Relaxed structures: KNa2CuO2

In KNa2CuO2, every Na atom was replaced by Li, Rb or Ag. Each began in the structure of KNa2CuO2, and the atoms and the lattice relaxed within its symmetry.

KNa2CuO2 (I4/mmm), relaxed in SOGGA (VASP):
{"group": "I4/mmm", "cell": {"a": 4.633, "c": 9.064}, "sites": [["Cu", "2b", 0, 0, 0.5], ["K", "2a", 0, 0, 0], ["Na", "4d", 0, 0.5, 0.25], ["O", "4e", 0, 0, 0.3036]]}

KLi2CuO2 (I4/mmm), relaxed in PBEsol (our DFT code):
{"group": "I4/mmm", "cell": {"a": 4.02, "c": 9.443}, "sites": [["Cu", "2b", 0, 0, 0.5], ["K", "2a", 0, 0, 0], ["Li", "4d", 0, 0.5, 0.25], ["O", "4e", 0, 0, 0.3112]]}

KLi2CuO2 (I4/mmm), relaxed in SOGGA (VASP):
{"group": "I4/mmm", "cell": {"a": 4.017, "c": 9.418}, "sites": [["Cu", "2b", 0, 0, 0.5], ["K", "2a", 0, 0, 0], ["Li", "4d", 0, 0.5, 0.25], ["O", "4e", 0, 0, 0.3104]]}

KRb2CuO2 (I4/mmm), unstable to distortion according to a learned potential, relaxed in PBEsol (our DFT code):
{"group": "I4/mmm", "cell": {"a": 5.684, "c": 8.628}, "sites": [["Cu", "2b", 0, 0, 0.5], ["K", "2a", 0, 0, 0], ["O", "4e", 0, 0, 0.2937], ["Rb", "4d", 0, 0.5, 0.25]]}

KRb2CuO2 (I4/mmm), unstable to distortion according to a learned potential, relaxed in SOGGA (VASP):
{"group": "I4/mmm", "cell": {"a": 5.675, "c": 8.647}, "sites": [["Cu", "2b", 0, 0, 0.5], ["K", "2a", 0, 0, 0], ["O", "4e", 0, 0, 0.2938], ["Rb", "4d", 0, 0.5, 0.25]]}

KAg2CuO2 (I4/mmm), unstable to distortion according to a learned potential, relaxed in PBEsol (our DFT code):
{"group": "I4/mmm", "cell": {"a": 4.686, "c": 8.831}, "sites": [["Ag", "4d", 0, 0.5, 0.25], ["Cu", "2b", 0, 0, 0.5], ["K", "2a", 0, 0, 0], ["O", "4e", 0, 0, 0.2967]]}

KAg2CuO2 (I4/mmm), unstable to distortion according to a learned potential, relaxed in SOGGA (VASP):
{"group": "I4/mmm", "cell": {"a": 4.662, "c": 8.836}, "sites": [["Ag", "4d", 0, 0.5, 0.25], ["Cu", "2b", 0, 0, 0.5], ["K", "2a", 0, 0, 0], ["O", "4e", 0, 0, 0.2963]]}

KAg2CuO2 (I4/mmm), held on the lattice of KNa2CuO2, relaxed in r2SCAN (our DFT code):
{"group": "I4/mmm", "cell": {"a": 4.61, "c": 9.142}, "sites": [["Ag", "4d", 0, 0.5, 0.25], ["Cu", "2b", 0, 0, 0.5], ["K", "2a", 0, 0, 0], ["O", "4e", 0, 0, 0.3038]]}

KAg2CuO2 (I4/mmm), held on the lattice of KNa2CuO2, relaxed in PBEsol (our DFT code):
{"group": "I4/mmm", "cell": {"a": 4.633, "c": 9.056}, "sites": [["Ag", "4d", 0, 0.5, 0.25], ["Cu", "2b", 0, 0, 0.5], ["K", "2a", 0, 0, 0], ["O", "4e", 0, 0, 0.3013]]}

KAg2CuO2 (I4/mmm), held on the lattice of KNa2CuO2, relaxed in SOGGA (VASP):
{"group": "I4/mmm", "cell": {"a": 4.632, "c": 9.064}, "sites": [["Ag", "4d", 0, 0.5, 0.25], ["Cu", "2b", 0, 0, 0.5], ["K", "2a", 0, 0, 0], ["O", "4e", 0, 0, 0.3008]]}
